Relaxed surfaces of Mg4P6N12S (I-43m)

Miller indices refer to the conventional cell with roughly a = 8.2 Å. A slab's termination, or an adsorbate's site, needn't be the most stable one. Unless it was free, the lattice is the bulk crystal's, which may come from another functional.

A (100) slab (12 Mg, 36 N, 18 P and 3 S atoms), relaxed in r2SCAN:
69
Lattice="8.2855 0 0 0 8.2855 0 0 0 26.7482" pbc="T T F"
P 4.143 0 7.039
N 4.807 1.183 7.911
N 3.479 7.103 7.911
Mg 6.91 1.81 8.313
N 7.651 3.732 8.274
N 0.634 4.554 8.274
Mg 1.376 6.475 8.313
N 2.918 2.946 8.582
N 5.367 5.339 8.582
P 4.153 2.114 9.143
P 4.132 6.172 9.143
S 0 0 9.201
P 1.887 4.004 9.211
P 6.398 4.282 9.211
N 5.554 2.873 9.669
N 2.732 5.412 9.669
N 3.551 1.227 10.39
N 4.735 7.059 10.39
N 1.213 3.402 10.57
N 7.072 4.884 10.57
Mg 1.502 1.388 10.671
Mg 6.784 6.897 10.671
P 4.143 0 11.284
P 0 4.143 11.381
Mg 5.562 2.73 11.848
Mg 2.724 5.556 11.848
N 5.345 0.663 12.166
N 7.561 2.963 12.239
N 0.724 5.322 12.239
N 2.94 7.623 12.166
N 1.169 1.164 12.678
N 7.117 7.122 12.678
P 2.056 0 13.374
P 6.229 0 13.374
P 0 2.059 13.374
S 4.143 4.143 13.374
P 0 6.226 13.374
N 7.117 1.164 14.07
N 1.169 7.122 14.07
N 0.724 2.963 14.51
N 7.561 5.322 14.51
N 2.94 0.663 14.582
N 5.345 7.623 14.582
Mg 2.724 2.73 14.9
Mg 5.562 5.556 14.9
P 0 4.143 15.367
P 4.143 0 15.464
Mg 6.784 1.388 16.077
Mg 1.502 6.897 16.077
N 7.072 3.402 16.178
N 1.213 4.884 16.178
N 4.735 1.227 16.359
N 3.551 7.059 16.359
N 2.732 2.873 17.079
N 5.554 5.412 17.079
S 0 0 17.548
P 6.398 4.004 17.537
P 1.887 4.282 17.537
P 4.132 2.114 17.606
P 4.153 6.172 17.606
N 5.367 2.946 18.166
N 2.918 5.339 18.166
Mg 1.376 1.81 18.435
Mg 6.91 6.475 18.435
N 0.634 3.732 18.474
N 7.651 4.554 18.474
N 3.479 1.183 18.837
N 4.807 7.103 18.837
P 4.143 0 19.71

A (100) slab (12 Mg, 36 N, 18 P and 3 S atoms), relaxed in r2SCAN with the first 23 atoms held:
69
Lattice="8.2855 0 0 0 8.2855 0 0 0 26.0957" pbc="T T F"
P 4.143 0 11.303
P 0 4.143 11.303
Mg 6.867 1.419 11.955
Mg 1.419 6.867 11.955
N 4.828 1.182 12.192
N 7.104 3.458 12.192
N 1.182 4.828 12.192
N 3.458 7.104 12.192
N 2.961 2.961 12.689
N 5.325 5.325 12.689
S 0 0 13.374
P 4.143 2.071 13.374
P 2.071 4.143 13.374
P 6.214 4.143 13.374
P 4.143 6.214 13.374
N 5.325 2.961 14.059
N 2.961 5.325 14.059
N 3.458 1.182 14.556
N 1.182 3.458 14.556
N 7.104 4.828 14.556
N 4.828 7.104 14.556
Mg 1.419 1.419 14.793
Mg 6.867 6.867 14.793
P 4.143 0 7.046
P 0 4.143 7.046
N 5.302 0.644 7.996
N 7.641 2.983 7.996
N 0.644 5.302 7.996
N 2.983 7.641 7.996
Mg 5.714 2.571 8.401
Mg 2.571 5.714 8.401
N 1.164 1.164 8.576
N 7.122 7.122 8.576
P 2.074 0.029 9.2
P 0.029 2.074 9.2
P 8.256 6.212 9.2
P 6.212 8.256 9.2
S 4.143 4.143 9.275
N 6.991 1.295 9.842
N 1.295 6.991 9.842
N 2.966 0.679 10.403
N 0.679 2.966 10.403
N 7.606 5.32 10.403
N 5.32 7.606 10.403
Mg 2.687 2.687 10.694
Mg 5.599 5.599 10.694
P 4.143 0 15.443
P 0 4.143 15.443
Mg 5.62 2.666 16.096
Mg 2.666 5.62 16.096
N 5.424 0.634 16.222
N 7.651 2.862 16.222
N 0.634 5.424 16.222
N 2.862 7.651 16.222
N 1.369 1.369 17.333
N 6.917 6.917 17.333
S 4.143 4.143 17.439
P 6.078 0.095 17.646
P 8.191 2.208 17.646
P 0.095 6.078 17.646
P 2.208 8.191 17.646
N 7.002 1.284 18.202
N 1.284 7.002 18.202
Mg 2.597 2.597 18.441
Mg 5.688 5.688 18.441
N 3.551 0.441 18.509
N 0.441 3.551 18.509
N 7.844 4.735 18.509
N 4.735 7.844 18.509

A (110) slab (8 Mg, 24 N, 12 P and 2 S atoms), relaxed in r2SCAN with the first 20 atoms held:
46
Lattice="7.1755 0 0 -2.3918 6.7651 0 0 0 24.5728" pbc="T T F"
P 3.588 0 10.089
P -1.196 3.383 10.089
N 3.023 1.488 10.441
N 0.396 3.347 10.441
Mg 3.964 5.607 11.012
N 2.787 3.942 11.347
N 5.179 2.859 11.41
N 0.969 5.836 11.41
P 3.588 2.537 11.554
P 1.196 4.228 11.554
S 0 0 13.019
Mg 2.458 0 13.019
N 3.361 1.858 13.019
Mg -0.819 2.317 13.019
N 0.632 3.788 13.019
P 3.588 2.537 14.483
P 1.196 4.228 14.483
N 5.179 2.859 14.628
N 0.969 5.836 14.628
N 2.787 3.942 14.69
N 5.039 0.677 7.118
Mg 4.93 3.213 7.125
N -1.042 4.976 7.118
Mg 1.386 5.719 7.125
S 2.515 3.556 7.23
N 0.292 0.413 8.452
P 5.849 0.805 8.489
P -1.19 5.783 8.489
N 5.832 2.426 8.791
N 0.343 6.307 8.791
Mg 1.539 2.177 9.028
N 5.418 4.877 9.753
N 2.792 6.734 9.753
Mg 3.952 5.589 14.962
N 3.033 1.488 15.613
N 0.392 3.356 15.613
P 5.96 3.383 15.964
P 1.203 6.747 15.964
N 5.427 4.901 16.243
N 2.812 6.75 16.243
Mg 1.501 2.123 16.714
N 0.383 0.542 17.313
N 5.765 2.492 17.295
N 0.427 6.266 17.295
P 5.959 0.905 17.362
P -1.133 5.92 17.362

A (211) slab (16 Mg, 48 N, 24 P and 4 S atoms), relaxed in r2SCAN with the first 39 atoms held:
92
Lattice="7.1755 0 0 0 11.7175 0 0 0 27.8502" pbc="T T F"
Mg 6.356 5.859 11.371
N 5.753 1.609 11.508
N 5.753 10.108 11.508
P 3.588 4.394 11.591
P 3.588 7.323 11.591
N 5.179 4.25 11.913
N 5.179 7.468 11.913
S 2.392 0 12.437
Mg 4.849 0 12.437
P 5.98 2.929 12.437
N 0.396 3.281 12.401
N 0.396 8.437 12.401
P 5.98 8.788 12.437
N 0.632 5.859 12.842
N 2.787 4.187 12.996
N 2.787 7.53 12.996
P 1.196 4.394 13.282
P 1.196 7.323 13.282
N 5.415 2.578 13.925
N 5.415 9.139 13.925
N 5.753 0 14.295
Mg 3.964 3.852 14.661
Mg 3.964 7.865 14.661
Mg 1.573 0 14.754
N 0.969 4.25 14.89
N 0.969 7.468 14.89
P 5.98 1.465 14.973
P 5.98 10.253 14.973
N 0.396 1.609 15.296
N 0.396 10.108 15.296
N 2.787 2.578 15.783
P 1.196 2.929 15.819
Mg 0.066 5.859 15.819
S 4.784 5.859 15.819
P 1.196 8.788 15.819
N 2.787 9.139 15.783
N 3.023 0 16.225
N 5.179 1.671 16.379
N 5.179 10.046 16.379
N 0.268 2.687 7.131
N 1.019 0.11 7.582
Mg 6.006 3.875 7.914
P 1.029 1.719 8.09
N 3.465 7.537 8.092
Mg 3.934 0.36 8.249
N 3.911 4.44 8.169
Mg 5.445 7.199 8.206
N 2.657 1.952 8.29
P 1.381 10.683 8.547
N 2.893 10.227 8.556
Mg 2.621 5.883 8.829
N 5.085 2.33 8.957
P 3.627 3.119 8.981
S 0.017 5.801 8.989
N 5.252 9.088 9.027
P 3.616 8.752 9.055
N 5.474 11.654 9.472
N 0.404 1.662 9.642
N 0.462 10.006 9.634
P 6.009 1.422 9.919
P 5.997 10.198 9.904
N 3.043 3.29 10.522
N 3.073 8.516 10.594
N 3.354 5.87 10.902
Mg 1.588 2.049 11.261
Mg 1.625 9.674 11.383
P 3.592 10.268 16.639
P 3.579 1.45 16.695
N 0.596 3.313 17.296
N 0.614 8.444 17.316
N 1.171 5.887 17.619
Mg 6.401 1.881 18.049
Mg 3.651 5.888 18.028
Mg 6.381 9.862 18.086
N 3.375 10.132 18.211
N 3.338 1.506 18.315
P 1.255 4.394 18.327
P 1.233 7.358 18.366
N 2.805 4.159 18.651
N 2.772 7.571 18.793
S 0.029 0.026 19.259
N 5.136 3.19 19.255
N 5.098 8.566 19.346
P 3.437 8.976 19.334
P 3.453 2.783 19.36
Mg 2.414 11.519 19.404
P 5.983 4.445 19.543
N 5.213 5.868 19.578
P 5.946 7.302 19.597
N 0.339 4.334 19.677
N 0.297 7.428 19.689
N 2.932 9.748 20.61

A (321) slab (20 Mg, 60 N, 30 P and 5 S atoms), relaxed in r2SCAN with the first 43 atoms held:
115
Lattice="7.1755 0 0 -2.3918 17.8987 0 0 0 25.7817" pbc="T T F"
N 0.396 7.842 11.105
Mg -0.819 17.531 11.22
N 5.415 9.512 11.27
N 5.179 12.127 11.323
P 5.98 7.99 11.425
P 3.588 12.465 11.425
N 3.361 17.098 11.37
N 3.361 3.484 11.589
N 3.023 6.086 11.713
N 0.396 11.124 11.736
P 3.588 1.918 11.978
Mg 6.356 3.398 12.039
P -1.196 10.867 11.978
S 0 15.342 11.978
Mg 2.458 15.342 11.978
N 5.179 1.715 12.267
P 5.98 0.32 12.532
P 3.588 4.794 12.532
N 0.396 0.671 12.563
Mg 1.573 7.198 12.676
N 5.179 4.875 12.876
N 5.753 7.545 12.976
N 3.023 12.529 12.953
N 2.787 1.449 13.319
Mg 1.573 11.139 13.434
N 0.632 3.12 13.484
N 0.396 5.735 13.538
P 1.196 1.598 13.639
P 5.98 6.073 13.639
N -1.423 10.705 13.585
N 3.361 14.991 13.803
N 3.023 17.592 13.927
N 2.787 4.732 13.951
P 1.196 4.475 14.193
S 2.392 8.949 14.193
Mg 4.849 8.949 14.193
P 3.588 13.424 14.193
Mg -0.819 14.904 14.254
N 5.179 13.221 14.482
P -1.196 11.826 14.746
P 3.588 16.301 14.746
N 0.396 12.178 14.778
Mg 3.964 0.806 14.89
N -1.415 16.359 7.162
N 0.258 1.147 7.342
N 0.523 14.644 7.888
P -1.046 15.098 7.921
Mg 1.676 16.623 7.879
P 1.017 0.013 8.044
N 2.851 13.371 8.166
N 2.651 0.053 8.301
Mg 5.973 2.201 8.302
N 0.244 7.335 8.526
P 1.335 13.393 8.494
N 3.86 2.53 8.573
N -1.886 14.161 8.879
N 5.084 0.349 8.978
Mg 5.991 5.901 9.003
N 3.107 15.813 9.045
N 3.803 5.481 9.111
P 3.606 1.111 9.18
P 3.666 14.335 9.203
N 1.034 9.801 9.369
Mg 2.668 3.862 9.512
N 0.6 12.427 9.464
N -1.977 17.439 9.54
P 1.032 8.163 9.61
S 0.044 3.852 9.712
N 2.659 7.869 9.79
P 3.625 17.218 9.781
Mg 3.773 9.514 10.072
P 3.594 6.57 10.231
P 1.205 11.034 10.305
N 5.105 7.201 10.356
N 2.795 11.259 10.649
Mg -0.804 13.532 10.605
N 3.048 0.998 10.73
N 3.411 13.929 10.75
N -1.989 16.374 15.057
N 1.007 1.134 15.159
N 5.405 6.149 15.169
N 2.782 12.952 15.543
Mg 4.05 4.576 15.607
N 0.612 14.675 15.713
N 0.942 4.213 15.819
P 1.187 13.181 15.811
N 5.855 8.616 15.996
N 0.309 17.273 16.015
P -1.317 17.599 15.962
N 2.761 16.289 16.104
N 5.419 11.216 16.15
S 4.775 2.49 16.436
P 6.02 7.025 16.395
Mg 1.472 8.491 16.437
Mg -0.053 2.154 16.529
P 1.226 16.024 16.556
N 0.427 6.782 16.657
P 1.154 5.334 16.968
N 2.796 5.687 17.019
P -1.254 9.915 16.998
Mg 4.073 12.472 17.185
N 0.253 0.018 17.297
N 0.391 10.001 17.354
N 0.919 12.698 17.398
P 3.646 6.879 17.597
N 5.175 6.611 17.715
P 1.342 11.198 17.672
N 2.974 8.263 17.867
Mg 3.717 16.361 17.904
N 2.82 10.929 18.047
N 1.346 15.793 18.114
Mg -0.043 14.382 18.33
N 5.173 9.837 18.377
S 4.804 14.255 18.612
P 3.647 9.584 18.84

A (110) slab (16 Mg, 48 N, 24 P and 4 S atoms), relaxed in r2SCAN:
92
Lattice="7.1755 0 0 -2.3918 13.5302 0 0 0 26.0375" pbc="T T F"
Mg 3.624 1.211 7.107
N 1.453 1.652 7.083
S 4.869 3.315 7.088
N 2.685 13.251 7.217
Mg 0.044 3.075 7.32
P 1.264 0.928 8.475
P 1.148 5.928 8.531
P 3.46 12.758 8.511
N -2.09 13.111 8.535
N 0.958 4.305 8.726
N 3.46 11.145 8.738
N 2.772 0.406 8.836
N 2.827 6.165 8.768
N 5.23 7.299 8.811
P 3.697 7.438 9.022
Mg 4.064 4.414 9.066
Mg -1.028 11.59 9.334
N 2.985 8.696 9.638
N 0.635 1.901 9.676
N 0.468 6.756 9.814
N 2.8 13.501 9.851
P 3.589 10.223 10.007
P 1.214 3.379 10.059
P -1.123 6.746 10.11
P 1.209 13.512 10.143
N 2.809 3.422 10.413
N 5.435 5.267 10.436
N 5.178 10.162 10.42
N 0.591 12.022 10.487
Mg 6.389 1.171 10.988
Mg 1.558 7.97 11.046
N 5.186 2.814 11.344
N 3.335 0.938 11.44
N 0.415 3.888 11.394
N 5.763 7.679 11.425
N 0.374 9.575 11.388
N 2.774 10.613 11.372
P 5.999 4.209 11.547
P 3.588 2.544 11.555
P -1.216 9.291 11.563
P 1.193 10.965 11.558
N 3.04 3.021 13.019
Mg 1.563 4.454 13.019
N 5.793 4.888 13.019
Mg 4.877 6.722 13.019
S 2.422 6.787 13.019
N 5.371 9.737 13.019
Mg 3.9 11.2 13.019
N 1.028 11.657 13.019
S -2.387 13.498 13.019
Mg 0.066 13.502 13.019
P 3.588 2.544 14.482
P 5.999 4.209 14.491
P -1.216 9.291 14.475
P 1.193 10.965 14.48
N 3.335 0.938 14.597
N 0.415 3.888 14.644
N 5.763 7.679 14.613
N 0.374 9.575 14.65
N 5.186 2.814 14.693
N 2.774 10.613 14.666
Mg 6.389 1.171 15.05
Mg 1.558 7.97 14.992
N 2.809 3.422 15.624
N 5.435 5.267 15.601
N 5.178 10.162 15.617
N 0.591 12.022 15.551
P -1.123 6.746 15.927
P 1.209 13.512 15.894
P 1.214 3.379 15.979
P 3.589 10.223 16.031
N 0.468 6.756 16.224
N 2.8 13.501 16.186
N 0.635 1.901 16.361
N 2.985 8.696 16.4
Mg -1.028 11.59 16.704
Mg 4.064 4.414 16.971
P 3.697 7.438 17.016
N 2.772 0.406 17.202
N 5.23 7.299 17.226
N 0.958 4.305 17.311
N 2.827 6.165 17.269
N 3.46 11.145 17.3
P 1.148 5.928 17.507
P 3.46 12.758 17.526
N -2.09 13.111 17.503
P 1.264 0.928 17.563
Mg 0.044 3.075 18.717
N 2.685 13.251 18.82
Mg 3.624 1.211 18.93
S 4.869 3.315 18.95
N 1.453 1.652 18.954
